Relaxed structures: Ru3Os on amorphous Al2O3

The learned potential PET-MAD made the oxide and the electrode by melting and quenching. DFT then relaxed the atoms toward forces of 0.1 eV/Å.

A periodic stack of oxide and electrode (Al58O87Os22Ru67), relaxed in r2SCAN:
234
Lattice="10.5 0 0 0 10.5 0 0 0 27.4042" pbc="T T T"
O 7.711 8.385 0.165
Al 10.108 3.295 0.486
O 2.083 5.845 0.509
O 7.12 5.644 0.725
Al 0.453 6.332 0.715
O 1.396 3.165 1.147
O 4.429 1.714 1.211
O 4.322 4.594 1.16
O 9.281 1.886 1.331
O 6.726 3.15 1.385
O 10.045 4.907 1.374
O 6.869 0.19 1.492
O 2.737 9.585 1.49
Al 10.167 0.338 1.624
Al 5.075 10.417 1.554
Al 7.424 8.983 1.829
Al 7.596 1.715 1.866
Al 2.988 5.471 1.94
O 0.49 7.675 1.934
Al 5.05 3.17 1.968
O 5.648 8.633 2.047
O 1.086 0.987 2.363
O 9.157 9.57 2.385
Al 7.157 5.872 2.481
Al 2.022 8.322 2.483
O 3.254 7.102 2.677
O 7.964 7.436 2.71
Al 1.527 2.788 2.897
Al 2.623 0.319 3.051
Al 9.733 4.683 3.106
Al 9.622 7.886 3.161
O 4.419 0.088 3.257
O 8.011 4.552 3.315
Al 4.875 7.608 3.251
O 2.36 4.53 3.353
O 5.656 6.035 3.389
O 7.465 1.776 3.587
O 5.398 3.416 3.673
O 0.015 3.258 3.766
O 10.108 6.195 3.779
O 1.754 9.42 3.866
O 2.611 1.88 3.971
Al 7.206 3.386 4.433
Al 5.006 4.78 4.735
O 4.838 8.445 4.806
O 9.789 0.608 4.86
O 10.015 8.322 4.894
Al 5.059 10.213 4.891
Al 8.028 0.922 5.048
Al 0.461 9.777 5.117
Al 2.416 5 5.159
O 3.847 6.049 5.247
Al 10.158 2.346 5.294
Al 10.187 6.616 5.488
O 6.705 10.418 5.461
O 8.439 2.636 5.607
O 6.47 4.499 5.661
Al 2.829 1.993 5.756
O 3.557 3.68 5.76
O 3.771 0.428 5.9
O 1.128 5.762 5.981
O 1.13 2.423 6.184
Al 4.465 7.405 6.218
O 8.758 6 6.267
O 1.256 10.178 6.562
Al 7.16 5.561 6.93
O 5.951 6.876 6.937
O 3.383 8.291 7.217
Al 2.868 9.969 7.23
Ru 3.914 3.69 7.882
Ru 7.561 9.713 7.947
Ru 0.611 1.417 8.102
Ru 9.774 6.119 8.101
Ru 1.569 5.585 8.572
Os 5.884 0.739 8.846
Ru 3.323 1.451 8.818
Os 8.402 1.542 8.884
Ru 6.011 3.212 8.969
Ru 5.962 7.208 9.056
Ru 9.76 3.612 9.152
Ru 7.68 5.146 9.357
Ru 3.132 7.646 9.421
Os 8.453 7.715 9.447
Ru 1.778 3.311 9.539
Ru 4.167 5.425 9.467
Os 9.552 9.917 9.523
Os 1.574 10.156 9.617
Ru 0.657 7.807 9.822
Os 4.122 9.906 10.068
Ru 6.551 9.332 10.405
Ru 0.072 1.58 10.599
Ru 9.778 5.892 10.702
Os 7.974 3.041 10.937
Os 2.001 5.595 11.038
Ru 5.959 4.604 11.15
Ru 5.713 1.808 11.157
Os 3.59 3.532 11.283
Ru 2.69 1.132 11.381
Ru 7.192 6.818 11.422
Ru 4.82 7.655 11.352
Ru 8.261 0.399 11.493
Ru 0.059 3.77 11.803
Os 9.386 8.244 11.822
Ru 0.667 9.98 12.044
Ru 2.335 7.869 12.225
Ru 4.742 10.112 12.476
Os 8.381 4.898 12.839
Ru 4.145 5.557 12.847
Ru 0.331 6.209 13.015
Ru 7.086 9.059 12.956
Ru 8.764 2.286 13.188
Ru 4.134 1.985 13.334
Ru 2.131 4.097 13.343
Ru 0.8 1.732 13.42
Ru 5.952 3.626 13.402
Ru 6.532 1.039 13.682
Os 2.494 10.29 13.746
Ru 4.524 7.974 13.942
Os 8.529 7.248 13.978
Ru 9.177 10.257 13.961
Os 0.721 8.495 14.205
Os 10.236 3.998 14.421
Ru 6.277 5.888 14.56
Ru 2.474 6.474 14.616
Ru 7.682 3.775 15.185
Os 4.112 4.37 15.181
Ru 2.707 1.99 15.294
Ru 4.792 10.387 15.281
Ru 6.666 8.316 15.486
Os 10.431 6.323 15.644
Ru 9.517 1.817 15.672
Ru 0.852 0.1 15.756
Ru 2.822 8.756 15.822
Ru 5.558 2.248 15.95
Os 7.395 0.253 16.031
Ru 1.677 4.357 16.117
Os 9.342 8.741 16.09
Os 4.633 6.904 16.286
Ru 8.02 6.318 16.7
Ru 5.969 4.731 16.889
Ru 9.65 4.135 17.038
Ru 3.078 0.399 17.311
Ru 1.802 6.731 17.299
Os 7.748 2.5 17.381
Ru 3.476 3.004 17.444
Ru 5.22 9.238 17.441
Ru 0.954 2.129 17.471
Ru 9.23 0.384 17.823
Os 1.101 9.203 17.79
Ru 7.602 8.87 17.905
Ru 3.739 5.456 18.15
Ru 9.981 6.322 18.429
Ru 6.044 6.719 18.455
Ru 3.259 8.306 18.527
Ru 1.29 4.428 18.627
Ru 7.777 4.745 18.716
Ru 9.554 2.599 19.098
Ru 9.789 8.464 19.138
O 2.463 4.044 20.406
O 3.911 8.53 20.422
Al 3.015 5.757 20.518
Al 9.413 5.091 20.665
O 7.583 5.012 20.848
Al 5.51 9.071 20.838
O 8.441 2.181 20.856
O 7.04 9.98 20.866
O 6.507 7.536 21.044
O 9.769 8.518 21.175
O 10.438 3.756 21.391
O 2.035 7.002 21.413
Al 8.017 8.552 21.365
Al 6.15 5.837 21.49
Al 7.359 1.046 21.615
O 0.766 1.474 21.655
Al 1.764 3.054 21.665
O 4.331 5.684 21.834
Al 9.693 2.11 22.127
O 9.949 6.01 22.127
Al 0.439 7.48 22.056
Al 3.253 8.321 22.069
O 5.922 1.542 22.393
O 1.901 9.397 22.477
O 4.806 9.421 22.482
O 2.928 1.869 22.598
O 8.771 0.611 22.722
Al 1.688 0.585 22.822
O 1.955 4.415 22.999
Al 0.173 4.668 23.117
O 7.882 8.488 23.142
Al 4.535 2.014 23.272
O 6.507 5.815 23.306
Al 3.554 5.055 23.433
O 10.174 2.972 23.638
O 4.787 3.723 23.661
O 3.182 7.704 23.748
O 0.46 7.604 23.878
Al 6.887 7.375 24.078
Al 5.38 9.956 24.086
Al 8.576 10.007 24.101
Al 6.329 4.334 24.313
Al 1.758 8.764 24.292
O 7.677 3.202 24.421
O 1.082 0.054 24.459
O 6.952 0.047 24.593
O 4.494 0.919 24.724
O 9.991 5.202 24.724
O 5.523 8.277 24.77
Al 9.434 3.504 25.143
O 3.612 5.648 25.117
Al 9.683 6.957 25.064
Al 7.449 1.604 25.244
O 9.3 8.868 25.219
O 9.122 1.056 25.369
O 7.788 6.748 25.45
Al 3.985 7.434 25.372
Al 0.319 0.79 25.933
O 2.627 8.623 25.942
O 5.977 4.625 26.029
O 0.434 2.705 26.289
O 3.647 3.135 26.447
O 6.397 2.107 26.516
Al 4.714 1.556 26.591
Al 4.297 4.977 26.669
O 2.051 0.857 26.768
O 8.735 3.703 26.79
O 4.94 6.831 26.846
O 10.17 7.169 26.811
Al 9.324 8.756 26.937
Al 2.106 2.594 27.049
Al 6.748 6.94 26.952
Al 2.913 9.865 27.151
O 4.616 10.296 27.162
Al 7.061 3.948 27.256
O 10.304 10.17 27.375

A periodic stack of oxide and electrode (Al58O87Os22Ru67), relaxed in r2SCAN:
234
Lattice="10.5 0 0 0 10.5 0 0 0 28.0921" pbc="T T T"
Al 3.297 5.767 0.201
O 6.588 3.462 0.333
O 9.444 4.277 0.449
O 6.915 5.959 0.392
Al 6.048 1.797 0.544
O 4.302 1.315 0.58
O 3.321 4.074 0.572
Al 0.68 0.428 0.706
Al 3.874 10.057 0.69
O 2.058 9.731 0.784
Al 3.05 2.501 1.025
O 1.37 5.94 0.992
Al 1.449 7.755 0.961
Al 6.16 7.52 1.104
Al 7.858 4.721 1.29
O 10.091 8.095 1.338
O 4.543 6.66 1.375
O 5.284 9.379 1.535
Al 0.031 5.064 1.622
O 0.123 1.164 2.227
O 6.383 1.418 2.252
O 9.071 5.847 2.31
O 2.379 7.791 2.527
O 7.033 7.739 2.628
O 8.31 9.973 2.612
Al 6.53 10.119 2.624
O 2.849 2.338 2.789
O 0.655 3.967 2.869
O 7.34 4.203 2.91
Al 8.975 8.293 2.869
Al 3.793 6.722 3.009
Al 1.113 2.259 3.244
Al 6.793 2.646 3.512
O 3.444 5.132 3.539
Al 9.441 0.481 3.641
O 10.414 9.248 3.712
Al 1.33 8.231 3.828
Al 8.267 5.557 3.916
Al 3.571 3.51 4.037
O 8.301 1.908 4.073
O 4.589 7.664 4.332
O 6.189 9.713 4.268
Al 0.912 4.879 4.436
O 8.621 7.405 4.42
Al 6.482 7.758 4.443
O 5.245 2.908 4.546
O 1.185 6.637 4.604
O 0.817 1.27 4.657
O 9.66 4.862 4.804
O 6.683 5.929 4.867
O 2.125 9.266 4.973
O 1.995 3.531 5.064
O 9.263 0.214 5.56
Al 3.643 8.558 5.57
Al 0.477 10.044 5.648
Al 8.499 1.898 5.891
Al 6.268 10.062 5.988
Al 1.262 2.234 6.217
O 7.806 3.628 6.19
Al 8.68 7.688 6.223
O 7.062 8.465 6.207
O 6.701 1.257 6.356
Al 5.396 2.564 6.389
Al 6.846 5.098 6.439
Al 1.148 7.031 6.41
O 10.381 8.345 6.361
O 4.517 9.843 6.43
O 10.053 2.754 6.518
Al 9.458 4.518 6.564
O 2.863 7.411 6.636
O 3.759 1.954 6.751
O 1.51 0.466 6.924
O 0.509 5.466 6.923
O 8.33 6.036 6.946
O 5.49 4.202 7.196
Al 3.357 0.36 7.553
Ru 2.613 3.055 8.465
Ru 2.592 8.158 8.536
Ru 0.712 1.135 8.827
Ru 0.588 6.283 8.894
Os 4.947 4.133 9.276
Ru 0.227 8.976 9.447
Ru 4.892 9.393 9.402
Ru 0.249 3.734 9.488
Ru 4.273 1.63 9.881
Ru 8.91 1.946 9.876
Os 4.25 6.926 9.923
Ru 8.922 7.17 9.876
Ru 2.52 4.921 10.191
Ru 2.456 10.168 10.207
Ru 8.339 4.486 10.373
Ru 8.323 9.728 10.364
Os 6.512 2.703 10.735
Os 1.916 2.249 10.783
Ru 1.866 7.482 10.834
Ru 6.503 7.903 10.762
Ru 0.027 0.435 11.192
Ru 5.974 0.081 11.347
Ru 5.949 5.287 11.307
Os 0.027 5.681 11.288
Ru 9.999 3.084 11.841
Ru 4.103 3.468 11.763
Ru 9.99 8.32 11.828
Ru 4.11 8.713 11.759
Os 8.164 1.128 12.229
Ru 8.148 6.41 12.242
Ru 3.566 0.806 12.32
Ru 3.591 6.042 12.32
Ru 1.723 4.15 12.73
Ru 7.634 3.79 12.838
Os 7.636 9.055 12.84
Ru 1.732 9.395 12.761
Ru 5.779 1.931 13.246
Ru 1.195 1.535 13.348
Ru 5.801 7.175 13.25
Os 1.183 6.775 13.383
Ru 9.836 10.149 13.746
Os 5.259 4.563 13.831
Ru 9.825 4.896 13.766
Ru 5.265 9.828 13.837
Ru 3.391 2.675 14.236
Ru 3.373 7.938 14.247
Ru 9.294 2.284 14.333
Ru 9.309 7.565 14.363
Ru 7.438 0.419 14.768
Ru 2.86 5.309 14.8
Ru 7.432 5.698 14.782
Ru 2.832 0.053 14.854
Os 0.989 3.436 15.221
Ru 0.992 8.669 15.244
Ru 6.901 3.055 15.344
Os 6.879 8.316 15.36
Ru 5.041 6.419 15.74
Os 0.468 0.83 15.803
Os 5.055 1.164 15.759
Ru 0.455 6.047 15.836
Ru 4.548 3.789 16.338
Ru 9.121 4.18 16.27
Ru 9.081 9.38 16.253
Os 4.56 9.098 16.409
Os 2.674 1.882 16.743
Ru 2.728 7.225 16.703
Ru 8.608 1.537 16.855
Os 8.608 6.859 16.928
Ru 2.171 4.519 17.317
Os 6.753 4.935 17.279
Ru 2.142 9.817 17.371
Ru 6.736 10.164 17.361
Ru 0.281 2.749 17.767
Os 6.169 7.494 17.815
Ru 0.329 7.937 17.816
Ru 6.162 2.238 17.859
Ru 10.223 0.102 18.2
Ru 4.344 5.679 18.192
Os 4.261 0.485 18.253
Ru 10.147 5.268 18.371
Os 3.783 3.021 18.693
Ru 8.412 3.405 18.655
Ru 3.823 8.26 18.793
Ru 8.468 8.706 18.783
Os 1.895 6.423 18.982
Ru 7.93 0.919 19.228
Ru 7.79 6.039 19.248
Os 1.975 1.326 19.262
Ru 1.547 3.927 19.706
Al 0.084 10.285 20.571
O 4.044 8.11 20.892
O 9.104 9.352 21.026
O 0.867 1.367 21.118
O 7.019 6.539 21.157
Al 1.164 6.034 21.378
O 1.001 8.99 21.372
Al 5.326 7.039 21.547
O 1.971 4.483 21.687
O 6.436 2.463 21.761
Al 2.617 8.585 21.827
O 4.816 5.267 21.934
O 10.005 6.512 21.951
Al 6.086 4.047 22.342
Al 9.93 8.344 22.28
Al 8.265 6.245 22.378
O 2.234 6.994 22.544
Al 0.961 2.303 22.681
Al 3.412 4.202 22.694
O 5.618 8.264 22.899
O 2.721 2.514 23.026
O 7.61 0.001 23.108
Al 6.495 1.406 23.131
O 7.516 4.824 23.171
O 8.359 7.738 23.319
O 2.89 9.636 23.264
O 0.172 3.684 23.405
O 0.128 0.941 23.666
O 4.976 3.423 23.7
Al 7.132 8.895 23.712
O 0.144 8.838 23.848
O 4.996 0.645 23.862
Al 4.561 9.259 24.007
Al 8.899 0.787 24.149
O 7.772 2.227 24.229
Al 2.577 6.676 24.216
Al 3.748 1.844 24.294
O 3.277 5.1 24.285
Al 1.385 10.17 24.303
Al 7.793 3.935 24.722
Al 0.349 4.665 24.78
O 0.958 6.36 24.913
O 3.668 7.868 24.959
O 2.31 1.007 25.181
O 6.091 9.137 25.161
Al 4.556 4.353 25.336
Al 0.17 7.941 25.38
O 9.201 4.631 25.538
O 8.646 10.249 25.523
O 6.389 4.356 25.742
O 3.753 2.839 25.861
O 1.488 9.113 25.853
O 0.983 3.706 26.206
Al 2.114 2.333 26.377
Al 3.026 8.518 26.466
O 9.661 7.608 26.687
O 9.174 2.191 26.778
Al 9.83 3.706 26.944
O 4.472 5.437 26.866
Al 6.18 9.549 26.856
Al 8.57 0.662 26.977
O 4.367 9.484 27.152
Al 6.047 4.846 27.42
O 6.805 0.648 27.479
O 2.614 7.375 27.686
O 7.215 8.529 27.95
Al 9.088 8.531 27.978
O 9.696 10.265 28.025
O 1.703 1.79 28.072

A periodic stack of oxide and electrode (Al58O87Os22Ru67), relaxed in r2SCAN:
234
Lattice="10.5 0 0 0 10.5 0 0 0 27.5735" pbc="T T T"
O 4.887 2.31 0.029
O 7.117 3.82 0.117
O 0.09 7.284 0.127
O 6.346 10.286 0.273
Al 5.433 3.982 0.39
Al 6.184 8.569 0.365
O 0.767 1.59 0.569
Al 0.987 3.363 0.748
O 7.9 8.053 0.789
Al 2.787 5.325 0.892
Al 6.131 1.281 1.032
O 4.658 8.364 1.203
O 0.888 9.499 1.213
Al 8.27 3.497 1.364
O 2.579 3.65 1.588
O 10.026 3.861 1.634
O 7.814 1.762 1.751
O 2.088 6.594 1.915
Al 0.709 7.784 1.864
Al 1.2 0.561 1.994
O 5.157 4.139 2.175
O 5.151 1.501 2.528
Al 3.788 2.843 2.636
O 7.957 4.747 2.565
O 9.714 6.907 2.571
O 6.449 7.005 2.618
Al 8.107 7.74 2.598
O 2.725 1.05 2.695
Al 4.872 7.833 2.813
Al 6.325 5.243 2.945
Al 8.585 0.699 2.968
O 10.371 0.743 3.119
Al 9.798 5.121 3.095
O 8.083 9.485 3.167
Al 4.174 0.348 3.435
O 4.028 6.549 3.667
O 1.045 5.068 3.751
Al 2.202 6.478 3.773
O 1.336 8.063 3.867
O 4.752 9.241 3.92
O 3.394 3.408 4.328
O 8.5 1.265 4.642
O 6.229 5.359 4.668
O 9.144 4.813 4.788
O 8.074 7.45 4.753
Al 10.424 0.976 4.937
Al 1.78 4.053 5.046
Al 8.155 9.172 4.979
O 4.211 0.989 5.053
O 0.541 2.69 5.097
Al 7.799 5.834 5.387
Al 4.614 5.972 5.358
Al 0.816 8.847 5.401
O 1.492 0.056 5.5
O 2.716 5.792 5.538
O 9.754 9.702 5.457
Al 4.442 2.728 5.677
Al 5.162 9.284 5.751
O 6.827 10.034 5.821
O 6.228 2.473 6.016
Al 9.837 3.731 6.02
O 5.159 7.522 6.107
Al 7.561 1.293 6.194
Al 2.936 0.626 6.325
O 4.797 4.47 6.443
O 0.75 4.693 6.636
O 0.913 7.661 6.69
O 9.018 2.351 6.802
O 3.172 2.291 6.871
O 7.72 5.039 6.941
O 3.892 9.782 6.897
Al 6.402 3.858 7.149
Al 1.826 6.163 7.108
Ru 5.083 7.636 8.227
Ru 4.429 5.127 8.44
Ru 10.061 10.171 8.642
Ru 9.985 2.371 8.659
Ru 0.242 7.632 8.765
Ru 3.649 2.34 8.891
Ru 0.286 4.806 8.885
Ru 3.519 9.715 9.017
Ru 7.167 2.306 9.191
Ru 7.096 5.114 9.174
Ru 2.865 7.247 9.329
Ru 7.279 7.716 9.322
Os 7.371 10.313 9.297
Ru 1.519 1.184 9.41
Ru 2.573 4.468 9.688
Ru 9.095 6.288 10.25
Os 5.303 3.694 10.443
Ru 8.871 3.704 10.436
Ru 5.221 1.117 10.482
Ru 5.264 6.376 10.527
Os 5.38 9.012 10.534
Os 1.35 9.059 10.489
Ru 9.193 8.985 10.583
Ru 9.194 1.042 10.695
Ru 0.808 3.357 10.97
Ru 1.025 6.425 10.984
Ru 3.272 2.457 11.653
Os 3.427 10.291 11.688
Os 1.095 0.798 11.846
Ru 7.148 5.082 11.822
Os 7.132 2.409 11.859
Ru 7.215 7.634 11.881
Os 7.196 10.303 11.907
Ru 3.098 5.1 12.118
Ru 3.185 7.663 12.061
Ru 9.745 5.021 12.441
Ru 9.722 7.572 12.572
Ru 9.651 2.382 12.865
Ru 9.603 10.261 12.998
Ru 5.213 1.129 13.139
Ru 5.188 3.712 13.093
Os 5.176 6.344 13.148
Ru 5.156 8.993 13.129
Ru 1.413 9.121 13.323
Os 1.261 3.747 13.521
Ru 1.377 6.399 13.587
Ru 7.713 3.757 14.031
Os 7.834 6.366 14.078
Os 7.647 8.965 14.112
Ru 7.713 1.104 14.186
Ru 0.897 1.103 14.423
Ru 3.32 2.47 14.406
Ru 3.326 10.438 14.385
Os 3.295 7.747 14.747
Ru 3.22 5.064 14.767
Os 10.028 5.174 15.019
Ru 10.109 8.019 15.019
Os 5.711 5.043 15.325
Ru 5.817 7.591 15.303
Ru 5.688 10.254 15.337
Ru 5.787 2.484 15.362
Ru 9.43 2.534 15.666
Ru 9.511 10.411 15.852
Ru 1.47 3.492 16.101
Os 1.79 9.199 16.125
Ru 1.416 6.461 16.285
Ru 2.571 1.29 16.474
Ru 7.756 4.256 16.589
Os 7.399 1.153 16.804
Os 4.013 3.681 16.843
Ru 3.949 6.23 16.923
Ru 7.415 8.975 16.883
Os 8.964 6.742 16.981
Ru 4.661 8.809 17.294
Ru 4.785 0.972 17.38
Ru 0.374 1.159 17.627
Os 10.239 4.597 17.587
Os 6.412 6.686 17.607
Ru 0.009 8.694 17.819
Ru 6.173 3.1 18.085
Ru 2.168 4.848 18.256
Ru 2.4 7.779 18.288
Os 2.5 10.261 18.336
Ru 8.914 2.604 18.397
Ru 8.896 10.374 18.512
Ru 6.472 10.274 18.836
Ru 8.06 5.22 18.87
Ru 8.086 7.919 19.116
Ru 10.417 6.532 19.151
O 3.706 7.561 20.281
O 2.294 4.723 20.443
O 9 2.585 20.532
Al 7.546 3.548 20.595
O 5.561 10.067 20.686
Al 2.529 6.41 20.807
O 0.955 7.26 21.044
O 2.762 9.926 21.142
O 1.033 2.033 21.229
Al 4.328 8.918 21.193
Al 1.199 9.003 21.307
O 6.242 2.532 21.376
Al 8.969 6.332 21.372
O 10.417 10.195 21.403
O 3.437 2.402 21.53
O 8.39 8.011 21.51
Al 6.485 0.742 21.604
Al 9.829 1.502 21.636
Al 1.957 3.476 21.582
Al 2.373 1.003 21.81
O 7.825 4.957 21.793
O 8.171 0.522 21.925
Al 4.818 3.216 22.162
Al 8.964 9.486 22.213
O 5.068 4.977 22.323
O 2.735 6.354 22.62
O 9.929 6.187 22.942
O 4.735 8.337 22.855
Al 6.693 4.915 23.121
O 1.226 8.65 23.104
O 5.749 0.511 23.174
Al 1.11 6.898 23.177
O 9.967 2.223 23.333
Al 4.442 6.517 23.261
O 1.915 3.653 23.405
O 1.876 0.729 23.479
O 4.641 2.957 23.921
O 7.071 3.373 23.891
O 9.458 9.696 23.927
O 6.358 6.403 23.973
Al 1.137 2.17 24.328
Al 5.22 9.651 24.339
Al 0.751 9.956 24.271
Al 6.024 1.819 24.427
Al 8.681 2.796 24.431
Al 3.296 3.919 24.571
Al 9.674 5.801 24.682
O 3.937 5.616 24.847
O 0.85 6.359 24.935
O 6.938 9.155 24.891
O 7.747 1.382 25.098
O 9.402 4.19 25.165
Al 7.019 7.417 25.215
Al 8.379 10.244 25.242
O 4.929 0.717 25.393
O 4.197 8.544 25.383
O 0.371 1.008 25.452
O 8.699 7.048 25.64
O 2.635 2.673 25.668
O 1.239 9.153 25.798
Al 4.339 6.668 26.291
Al 2.87 8.987 26.441
Al 3.74 1.449 26.459
Al 1.199 6.477 26.627
O 6.008 7.247 26.647
O 9.325 9.772 26.689
O 2.759 7.231 26.947
Al 0.666 0.058 26.957
O 2.766 0.13 27.084
Al 9.154 8.066 27.133
O 1.427 4.863 27.348
O 4.306 5.261 27.505

A periodic stack of oxide and electrode (Al58O87Os22Ru67), relaxed in r2SCAN:
234
Lattice="10.5 0 0 0 10.5 0 0 0 28.3124" pbc="T T T"
O 7.627 9.812 0.019
Al 3.409 1.457 0.21
O 4.334 2.99 0.221
O 5.375 7.708 0.434
O 4.72 0.121 0.49
Al 8.982 5.492 0.467
Al 1.762 5.642 0.498
Al 4.088 8.978 0.611
O 8.372 3.78 0.702
Al 5.978 3.417 0.769
Al 9.423 9.77 0.797
Al 6.419 0.192 0.938
O 9.542 1.01 0.999
O 6.825 1.886 0.974
O 0.117 5.183 0.993
O 0.817 9.685 1.024
O 7.915 6.615 1.083
O 1.916 7.264 1.182
Al 0.917 0.974 1.513
Al 8.574 2.281 1.749
O 5.529 4.978 1.707
Al 6.342 6.697 1.671
O 2.748 1.487 2.039
O 2.303 4.696 2.059
O 3.606 9.061 2.315
O 9.025 9.091 2.361
O 0.098 2.626 2.494
Al 0.592 4.336 2.532
O 6.358 9.957 2.58
Al 3.961 4.895 2.657
Al 2.582 7.68 2.762
O 3.912 6.559 3.24
O 0.645 0.23 3.303
O 7.811 2.215 3.302
O 6.591 7.456 3.301
Al 10.438 9.122 3.484
Al 4.76 9.811 3.477
Al 3.373 2.109 3.561
Al 7.652 9.041 3.551
O 4.766 1.041 3.896
O 4.225 3.672 3.895
O 1.243 7.925 3.878
O 10.33 4.845 3.953
Al 0.425 1.773 4.06
Al 6.55 1.492 4.233
Al 5.207 7.133 4.41
O 1.95 2.557 4.596
O 9.128 8.758 4.678
O 4.686 8.713 4.789
O 7.321 0.015 4.92
O 5.548 5.647 5.316
O 9.935 1.355 5.4
O 6.217 2.664 5.539
O 2.094 5.665 5.539
Al 9.937 4.986 5.606
Al 1.309 7.214 5.626
Al 4.945 3.951 5.665
Al 2.09 3.958 5.89
Al 8.627 0.319 6.063
O 8.289 4.582 6.092
O 10.149 6.663 6.12
Al 8.987 7.984 6.268
O 7.402 7.373 6.433
O 0.398 3.717 6.526
Al 6.942 5.754 6.464
O 1.407 8.661 6.556
O 3.587 3.567 6.7
Al 7.388 3.169 6.764
Al 10.236 2.151 7.011
O 9.295 9.537 7.125
O 8.438 1.842 7.193
O 6.206 4.373 7.365
O 0.763 0.875 7.598
Al 0.571 9.585 7.767
Ru 3.903 3.297 9.139
Ru 3.231 9.603 9.232
Ru 5.842 0.945 9.302
Ru 1.631 1.542 9.298
Ru 6.35 4.789 9.405
Ru 2.27 5.573 9.557
Ru 4.819 7.236 9.579
Ru 1.219 7.851 9.623
Ru 7.237 9.341 9.636
Ru 10.229 5.695 10.105
Os 7.337 6.892 10.208
Ru 9.411 8.328 10.326
Ru 3.689 1.222 10.595
Ru 8.293 3.594 10.643
Ru 10.308 2.047 10.748
Ru 7.885 1.068 10.767
Ru 5.757 2.811 11.014
Os 4.332 5.005 10.965
Ru 5.135 9.58 10.964
Ru 1.57 10.197 11.081
Ru 2.244 3.375 11.157
Os 3.071 8.135 11.244
Ru 2.06 5.794 12.036
Ru 5.348 7.191 11.993
Os 6.748 5.063 12.06
Os 10.359 4.186 12.187
Ru 9.04 6.454 12.18
Ru 0.7 7.982 12.243
Ru 7.492 9.018 12.19
Ru 9.761 10.377 12.176
Os 6.094 0.785 12.662
Ru 1.278 1.48 12.882
Ru 3.995 2.465 12.902
Ru 3.436 10.379 12.941
Ru 8.75 2.194 13.078
Ru 4.384 5.175 13.54
Ru 6.33 3.182 13.718
Ru 2.084 3.868 13.699
Ru 3.072 7.675 13.762
Ru 7.129 6.939 13.878
Os 9.286 8.427 13.924
Os 5.484 8.984 13.865
Ru 8.552 4.743 14.052
Os 0.302 6.154 14.111
Ru 1.348 9.56 14.194
Ru 7.588 0.067 14.552
Ru 10.027 0.711 14.868
Ru 0.059 3.268 14.904
Os 5.112 0.983 15.109
Ru 2.203 1.386 15.254
Os 4.247 3.397 15.406
Os 4.853 6.941 15.443
Ru 8.102 2.572 15.524
Ru 2.534 5.609 15.515
Os 3.541 9.536 15.591
Os 6.475 4.931 15.708
Ru 8.707 6.537 15.879
Ru 6.808 8.43 16.06
Ru 0.814 7.38 16.329
Ru 9.364 8.994 16.369
Ru 1.243 9.96 16.827
Os 2.061 3.482 16.912
Os 8.151 0.602 17.126
Ru 6.055 2.697 17.1
Ru 10.005 4.495 17.063
Os 0.187 1.769 17.165
Ru 3.18 7.441 17.262
Ru 3.736 1.616 17.404
Ru 5.796 0.064 17.529
Ru 4.279 4.949 17.491
Os 7.648 5.142 17.884
Ru 5.842 7.052 17.929
Ru 1.625 5.679 18.073
Ru 9.59 7.019 18.177
Os 3.463 9.724 18.217
Os 8.575 2.81 18.345
Ru 7.766 8.812 18.41
Ru 9.914 10.435 18.79
Ru 1.742 0.784 19.04
Ru 0.685 3.314 19.087
Os 1.34 8.539 19.093
Ru 3.349 3.353 19.254
Ru 6.189 2.913 19.475
Ru 7.403 0.534 19.6
Ru 3.715 6.93 19.594
Ru 5.471 8.885 19.565
Os 4.592 0.956 19.726
O 8.674 5.873 19.834
Ru 5.396 5.177 19.903
Al 9.357 4.347 20.597
Ru 3.389 9.414 20.721
Al 9.502 7.03 20.896
O 0.287 8.255 20.944
O 10.383 2.796 21.244
O 2.761 3.506 21.324
O 10.377 5.557 21.586
O 8.268 0.564 21.695
O 6.346 5.993 21.665
O 8.133 3.735 21.925
Al 4.117 4.529 21.858
O 8.273 7.877 21.867
Al 1.471 2.541 22.035
Al 8.942 2.126 22.089
O 1.565 0.865 22.418
Al 0.856 8.615 22.541
Al 8.414 9.526 22.516
O 3.058 5.828 22.588
O 2.584 8.854 22.606
Al 6.922 4.737 22.734
Al 1.258 5.452 22.681
Al 6.742 7.332 22.8
Al 3.186 0.484 22.938
O 5.382 3.914 23.108
O 10.035 9.492 23.343
O 1.164 3.758 23.397
O 1.017 7.044 23.511
Al 3.291 7.423 23.479
O 5.064 7.678 23.476
O 7.046 9.134 23.587
O 3.42 2.189 23.701
O 9.275 2.079 23.842
O 7.443 5.996 23.975
O 4.033 10.193 24.298
Al 5.021 2.648 24.363
Al 5.472 9.185 24.366
O 6.459 1.746 24.742
Al 2.47 3.518 24.781
Al 10.165 3.337 24.854
O 9.917 5.118 24.897
Al 8.115 1.437 25.108
Al 10.148 9.418 25.108
O 2.131 5.302 25.172
O 2.955 7.835 25.213
Al 0.635 6.429 25.261
O 9.75 7.662 25.333
Al 8.488 6.316 25.446
O 1.138 2.616 25.629
O 4.09 3.521 25.628
O 8.659 10.278 25.685
O 1.097 10.111 25.806
Al 3.379 9.57 25.99
O 8.813 2.726 26.137
O 5.198 8.987 26.138
Al 2.969 6.396 26.355
O 7.377 7.548 26.372
Al 1.575 1.163 26.549
O 4.774 6.107 26.468
O 3.294 0.782 26.699
Al 5.713 7.486 26.935
Al 8.259 8.969 26.925
O 8.662 5.378 27.027
O 1.231 6.824 27.04
Al 4.496 4.324 27.136
Al 7.992 3.772 27.23
O 6.278 4.002 27.407
O 2.907 8.803 27.639
O 3 5.137 27.731
O 9.821 8.68 27.727
Al 1.17 8.377 28.135
O 1.553 1.603 28.246
